Relaxed surfaces of CdTe (Fm-3m)

Miller indices refer to the conventional cell with roughly a = 6.0 Å. A slab's termination, or an adsorbate's site, needn't be the most stable one. Unless it was free, the lattice is the bulk crystal's, which may come from another functional.

A (311) slab (18 Cd and 18 Te atoms), relaxed in r2SCAN+rVV10 with the first 18 atoms held:
36
Lattice="7.4026 0 0 2.4675 8.1838 0 0 0 30.7814" pbc="T T F"
Cd 2.468 3.72 11.746
Cd 3.701 7.812 11.746
Te 3.701 1.116 12.657
Te 4.935 5.208 12.657
Cd 6.169 2.604 13.568
Cd 7.403 6.696 13.568
Te 0 0 14.48
Te 1.234 4.092 14.48
Cd 2.468 1.488 15.391
Cd 3.701 5.58 15.391
Te 4.935 2.976 16.302
Te 6.169 7.068 16.302
Cd 6.169 0.372 17.213
Cd 7.403 4.464 17.213
Te 1.234 1.86 18.124
Te 2.468 5.952 18.124
Cd 3.701 3.348 19.035
Cd 4.935 7.44 19.035
Te 7.934 4.223 6.68
Cd 1.411 2.063 8.234
Cd 2.365 5.678 8.2
Te 4.468 7.442 8.652
Cd 6.197 5.049 8.754
Te 3.988 3.206 9.121
Cd 5.071 0.793 10.168
Te 8.162 6.243 10.578
Te 7.543 2.14 10.853
Te 4.795 0.836 19.929
Te 6.643 4.917 20.203
Cd 7.266 2.183 20.613
Te 3.414 7.954 21.661
Cd 8.608 6.111 22.028
Te 2.935 3.718 22.129
Cd 3.524 0.913 22.548
Cd 5.037 5.482 22.582
Te 6.871 6.937 24.101

A (311) slab (9 Cd and 9 Te atoms), relaxed in r2SCAN+rVV10 with the first 8 atoms held:
18
Lattice="4.2739 0 0 -2.1369 7.0874 0 0 0 29.8703" pbc="T T F"
Cd 0 3.866 11.746
Te 2.137 5.799 12.657
Cd 2.137 0.644 13.568
Te 0 2.577 14.48
Cd 2.137 4.51 15.391
Te 0 6.443 16.302
Cd 0 1.289 17.213
Te 2.137 3.222 18.124
Te 0 1.753 7.1
Cd 2.137 3.276 8.218
Te 0 5.22 9.066
Cd 0 0.231 9.511
Te 2.137 1.886 10.926
Cd 0 5.206 18.865
Te 2.137 6.95 20.18
Cd 2.137 1.894 20.744
Cd 2.137 4.852 21.944
Te 0 3.208 22.611

A (331) slab (22 Cd and 22 Te atoms), relaxed in r2SCAN+rVV10 with the first 18 atoms held:
44
Lattice="8.5477 0 0 2.1369 9.3147 0 0 0 29.6329" pbc="T T F"
Cd 4.274 0.98 12.043
Cd 8.548 0.98 12.043
Te 2.137 7.354 12.737
Te 6.411 7.354 12.737
Cd 2.137 4.412 13.43
Cd 6.411 4.412 13.43
Te 2.137 1.471 14.123
Te 6.411 1.471 14.123
Cd 4.274 7.844 14.816
Cd 8.548 7.844 14.816
Te 4.274 4.902 15.51
Te 8.548 4.902 15.51
Cd 4.274 1.961 16.203
Cd 8.548 1.961 16.203
Te 2.137 8.334 16.896
Te 6.411 8.334 16.896
Cd 2.137 5.393 17.59
Cd 6.411 5.393 17.59
Te 4.772 2.669 7.074
Te 9.687 6.016 7.752
Cd 4.079 0.251 8.367
Te 5.577 6.776 8.381
Cd 2.859 7.978 8.509
Cd 2.66 3.824 8.578
Cd 6.257 3.123 9.377
Te 1.574 1.087 9.549
Cd 8.093 6.656 10.068
Te 6.345 0.233 10.173
Cd 4.328 6.681 10.958
Te 3.89 3.827 11.218
Te 8.16 4.026 11.227
Te 2.525 2.347 18.406
Te 6.794 2.547 18.415
Cd 8.494 9.007 18.675
Te 4.34 6.14 19.46
Cd 4.729 9.032 19.565
Te 9.111 5.286 20.084
Cd 4.428 3.25 20.256
Cd 8.025 2.549 21.055
Cd 9.963 7.71 21.124
Cd 6.605 6.122 21.266
Te 7.245 8.912 21.252
Te 0.998 0.357 21.881
Te 5.913 3.704 22.559

A (100) slab (5 Cd and 5 Te atoms), relaxed in r2SCAN+rVV10:
10
Lattice="4.2739 0 0 0 4.2739 0 0 0 26.4683" pbc="T T F"
Te 0 0 7.056
Cd 2.137 2.137 7.344
Cd 0 0 10.07
Te 2.137 2.137 10.248
Te 0 0 13.234
Cd 2.137 2.137 13.234
Te 2.137 2.137 16.22
Cd 0 0 16.399
Cd 2.137 2.137 19.125
Te 0 0 19.413

A (221) slab (30 Cd and 30 Te atoms), relaxed in r2SCAN+rVV10 with the first 24 atoms held:
60
Lattice="8.5477 0 0 0 12.8216 0 0 0 29.4904" pbc="T T F"
Cd 2.137 4.986 12.227
Cd 6.411 4.986 12.227
Te 0 11.397 12.227
Te 4.274 11.397 12.227
Te 2.137 2.137 13.234
Te 6.411 2.137 13.234
Cd 0 8.548 13.234
Cd 4.274 8.548 13.234
Te 0 5.698 14.242
Te 4.274 5.698 14.242
Cd 2.137 12.109 14.242
Cd 6.411 12.109 14.242
Cd 0 2.849 15.249
Cd 4.274 2.849 15.249
Te 2.137 9.26 15.249
Te 6.411 9.26 15.249
Te 0 0 16.256
Te 4.274 0 16.256
Cd 2.137 6.411 16.256
Cd 6.411 6.411 16.256
Te 2.137 3.562 17.264
Te 6.411 3.562 17.264
Cd 0 9.972 17.264
Cd 4.274 9.972 17.264
Te 1.091 6.08 7
Te 7.926 9.949 8.109
Te 3.601 10.038 8.097
Cd 0.158 12.631 8.105
Te 2.568 1.064 8.159
Cd 1.951 3.794 8.358
Cd 3.225 7.328 8.446
Te 6.141 0.668 8.597
Cd 6.261 3.377 8.877
Cd 8.471 7.219 9.243
Te 4.232 4.957 9.736
Cd 5.725 10.243 9.896
Cd 1.536 10.264 10.01
Te 0.003 3.772 10.457
Cd 2.967 0.754 10.915
Cd 7.686 1.019 11.006
Te 2.128 7.718 11.336
Te 6.556 7.715 11.258
Te 4.272 7.226 18.137
Te 0.148 7.254 18.248
Cd 1.292 1.111 18.486
Cd 5.109 1.381 18.569
Te 2.121 11.177 19.046
Cd 3.707 4.694 19.49
Cd 7.848 4.716 19.584
Te 6.349 10.015 19.737
Cd 2.054 7.759 20.252
Cd 8.376 11.592 20.608
Te 8.267 1.481 20.878
Cd 5.371 7.634 21.033
Cd 4.078 11.172 21.139
Te 4.698 1.076 21.328
Cd 2.288 2.326 21.383
Te 5.755 4.933 21.421
Te 1.523 5.008 21.352
Te 3.241 8.875 22.491
